Relaxed structures from a DFT study of SiH3 adsorbed on Co/Si-terminated CoSi2(110)

They can include metastable forms and reference structures, such as a clean host or a free molecule. Learned potentials proposed many of the starting structures, and made any amorphous part.

A slab (Co30H3Si61), relaxed in rev-vdW-DF2 with the first 54 atoms held:
94
Lattice="11.3475 0 0 -3.7825 10.6985 0 0 0 25" pbc="T T F"
Co 0 0 6
Si 6.935 0.446 6
Si 9.456 1.337 6
Co 5.043 1.783 6
Si 0.63 2.229 6
Si 3.152 3.12 6
Co -1.261 3.566 6
Si 5.674 4.012 6
Si 8.195 4.904 6
Co 3.783 5.349 6
Si -0.63 5.795 6
Si 1.891 6.687 6
Co -2.522 7.132 6
Si 4.413 7.578 6
Si 6.935 8.47 6
Co 2.522 8.915 6
Si -1.891 9.361 6
Si 0.63 10.253 6
Si 1.261 0.446 7.891
Co 8.195 0.892 7.891
Si 3.783 1.337 7.891
Si 6.304 2.229 7.891
Co 1.891 2.675 7.891
Si 8.826 3.12 7.891
Si 0 4.012 7.891
Co 6.935 4.458 7.891
Si 2.522 4.904 7.891
Si 5.043 5.795 7.891
Co 0.63 6.241 7.891
Si 7.565 6.687 7.891
Si -1.261 7.578 7.891
Co 5.674 8.024 7.891
Si 1.261 8.47 7.891
Si 3.782 9.361 7.891
Co -0.63 9.807 7.891
Si 6.304 10.253 7.891
Co 0 0 9.783
Si 6.935 0.446 9.783
Si 9.456 1.337 9.783
Co 5.043 1.783 9.783
Si 0.63 2.229 9.783
Si 3.152 3.12 9.783
Co -1.261 3.566 9.783
Si 5.674 4.012 9.783
Si 8.195 4.904 9.783
Co 3.783 5.349 9.783
Si -0.63 5.795 9.783
Si 1.891 6.687 9.783
Co -2.522 7.132 9.783
Si 4.413 7.578 9.783
Si 6.935 8.47 9.783
Co 2.522 8.915 9.783
Si -1.891 9.361 9.783
Si 0.63 10.253 9.783
Co 8.202 0.882 11.609
Co 1.892 2.665 11.623
Co 6.93 4.443 11.625
Si 1.209 0.455 11.747
Si 3.793 1.354 11.704
Si 6.299 2.21 11.704
Si 8.836 3.119 11.685
Si -0.004 3.993 11.687
Si 2.545 4.886 11.697
Si 5.041 5.796 11.686
Co 0.646 6.237 11.666
Si 7.57 6.658 11.661
Si -1.257 7.577 11.668
Co 5.684 8.041 11.674
Si 1.256 8.482 11.685
Si 3.766 9.368 11.698
Co -0.659 9.821 11.673
Si 6.335 10.267 11.744
Si 9.336 1.363 13.546
Si 5.721 4.027 13.539
Si 8.184 4.878 13.543
Si -0.678 5.763 13.489
Si 1.936 6.701 13.509
Co -2.516 7.118 13.513
Si 4.401 7.57 13.517
Si -1.954 9.349 13.517
Si 0.65 10.267 13.512
Si 6.985 0.483 13.577
Co 5.045 1.79 13.577
Si 0.705 2.293 13.576
Si 3.115 3.103 13.572
Co 10.095 3.537 13.562
Co 3.801 5.333 13.565
Si 6.913 8.4 13.575
Co 2.511 8.931 13.565
Co -0.034 0.096 13.726
H 0.002 0.308 15.327
Si 6.666 9.616 15.559
H 5.337 9.984 16.125
H 7.531 9 16.609

A slab (Co30H3Si61), relaxed in rev-vdW-DF2 with the first 54 atoms held:
94
Lattice="11.3475 0 0 -3.7825 10.6985 0 0 0 25" pbc="T T F"
Co 0 0 6
Si 6.935 0.446 6
Si 9.456 1.337 6
Co 5.043 1.783 6
Si 0.63 2.229 6
Si 3.152 3.12 6
Co -1.261 3.566 6
Si 5.674 4.012 6
Si 8.195 4.904 6
Co 3.783 5.349 6
Si -0.63 5.795 6
Si 1.891 6.687 6
Co -2.522 7.132 6
Si 4.413 7.578 6
Si 6.935 8.47 6
Co 2.522 8.915 6
Si -1.891 9.361 6
Si 0.63 10.253 6
Si 1.261 0.446 7.891
Co 8.195 0.892 7.891
Si 3.783 1.337 7.891
Si 6.304 2.229 7.891
Co 1.891 2.675 7.891
Si 8.826 3.12 7.891
Si 0 4.012 7.891
Co 6.935 4.458 7.891
Si 2.522 4.904 7.891
Si 5.043 5.795 7.891
Co 0.63 6.241 7.891
Si 7.565 6.687 7.891
Si -1.261 7.578 7.891
Co 5.674 8.024 7.891
Si 1.261 8.47 7.891
Si 3.782 9.361 7.891
Co -0.63 9.807 7.891
Si 6.304 10.253 7.891
Co 0 0 9.783
Si 6.935 0.446 9.783
Si 9.456 1.337 9.783
Co 5.043 1.783 9.783
Si 0.63 2.229 9.783
Si 3.152 3.12 9.783
Co -1.261 3.566 9.783
Si 5.674 4.012 9.783
Si 8.195 4.904 9.783
Co 3.783 5.349 9.783
Si -0.63 5.795 9.783
Si 1.891 6.687 9.783
Co -2.522 7.132 9.783
Si 4.413 7.578 9.783
Si 6.935 8.47 9.783
Co 2.522 8.915 9.783
Si -1.891 9.361 9.783
Si 0.63 10.253 9.783
Co 8.182 0.9 11.631
Co 6.931 4.469 11.606
Co 0.627 6.251 11.621
Si 1.267 0.448 11.666
Si 3.79 1.318 11.685
Si 6.287 2.242 11.699
Co 1.899 2.684 11.671
Si 8.828 3.128 11.684
Si -0.016 4.026 11.687
Si 2.527 4.928 11.695
Si 5.035 5.785 11.697
Si 7.603 6.691 11.748
Si -1.295 7.541 11.749
Co 5.7 8.018 11.67
Si 1.283 8.465 11.707
Si 3.783 9.357 11.688
Co -0.642 9.776 11.667
Si 6.293 10.277 11.661
Co 0.004 0.01 13.51
Si 6.963 0.442 13.53
Si 9.445 1.347 13.535
Si 0.56 2.227 13.488
Si 3.208 3.136 13.492
Si 4.418 7.582 13.516
Si -1.936 9.333 13.521
Si 0.649 10.256 13.525
Co 5.045 1.777 13.562
Co 10.067 3.6 13.561
Si 5.723 4.033 13.581
Si 8.104 4.803 13.551
Co 3.784 5.359 13.567
Si -0.528 5.797 13.574
Si 1.857 6.661 13.575
Si 6.877 8.506 13.576
Co 2.535 8.906 13.574
Co -2.481 7.032 13.732
H -2.319 6.906 15.333
Si 7.449 7.406 15.562
H 6.655 6.281 16.132
H 7.728 8.431 16.611

A slab (Co30H3Si61), relaxed in rev-vdW-DF2 with the first 54 atoms held:
94
Lattice="11.3475 0 0 -3.7825 10.6985 0 0 0 25" pbc="T T F"
Co 0 0 6
Si 6.935 0.446 6
Si 9.456 1.337 6
Co 5.043 1.783 6
Si 0.63 2.229 6
Si 3.152 3.12 6
Co -1.261 3.566 6
Si 5.674 4.012 6
Si 8.195 4.904 6
Co 3.783 5.349 6
Si -0.63 5.795 6
Si 1.891 6.687 6
Co -2.522 7.132 6
Si 4.413 7.578 6
Si 6.935 8.47 6
Co 2.522 8.915 6
Si -1.891 9.361 6
Si 0.63 10.253 6
Si 1.261 0.446 7.891
Co 8.195 0.892 7.891
Si 3.783 1.337 7.891
Si 6.304 2.229 7.891
Co 1.891 2.675 7.891
Si 8.826 3.12 7.891
Si 0 4.012 7.891
Co 6.935 4.458 7.891
Si 2.522 4.904 7.891
Si 5.043 5.795 7.891
Co 0.63 6.241 7.891
Si 7.565 6.687 7.891
Si -1.261 7.578 7.891
Co 5.674 8.024 7.891
Si 1.261 8.47 7.891
Si 3.782 9.361 7.891
Co -0.63 9.807 7.891
Si 6.304 10.253 7.891
Co 0 0 9.783
Si 6.935 0.446 9.783
Si 9.456 1.337 9.783
Co 5.043 1.783 9.783
Si 0.63 2.229 9.783
Si 3.152 3.12 9.783
Co -1.261 3.566 9.783
Si 5.674 4.012 9.783
Si 8.195 4.904 9.783
Co 3.783 5.349 9.783
Si -0.63 5.795 9.783
Si 1.891 6.687 9.783
Co -2.522 7.132 9.783
Si 4.413 7.578 9.783
Si 6.935 8.47 9.783
Co 2.522 8.915 9.783
Si -1.891 9.361 9.783
Si 0.63 10.253 9.783
Co 1.879 2.684 11.621
Co 0.632 6.242 11.61
Co 5.659 8.008 11.648
Co -0.612 9.804 11.605
Si 1.278 0.451 11.671
Si 3.769 1.341 11.688
Si 6.281 2.224 11.699
Si 8.819 3.122 11.662
Si -0.012 4.016 11.7
Co 6.929 4.453 11.699
Si 2.519 4.908 11.705
Si 5.015 5.788 11.709
Si 7.568 6.709 11.676
Si -1.262 7.578 11.691
Si 1.267 8.46 11.697
Si 3.766 9.342 11.698
Si 6.322 10.218 11.667
Co 8.206 0.888 11.758
Si 6.792 0.392 13.458
Si 9.58 1.334 13.524
Si 5.581 3.994 13.495
Si 8.26 4.981 13.478
Si 4.405 7.579 13.53
Si 6.937 8.482 13.527
Si -1.826 9.384 13.534
Co -3.729 10.684 13.512
Co 4.983 1.776 13.565
Si 0.647 2.25 13.582
Si 3.061 3.109 13.57
Co 10.033 3.602 13.578
Co 3.742 5.354 13.586
Si -0.593 5.824 13.556
Si 1.799 6.646 13.57
Co -2.523 7.167 13.556
Co 2.495 8.875 13.576
Si 0.564 10.215 13.571
H 8.962 1.206 15.153
Si 9.119 2.846 15.479
H 7.705 3 15.948
H 9.996 2.675 16.681
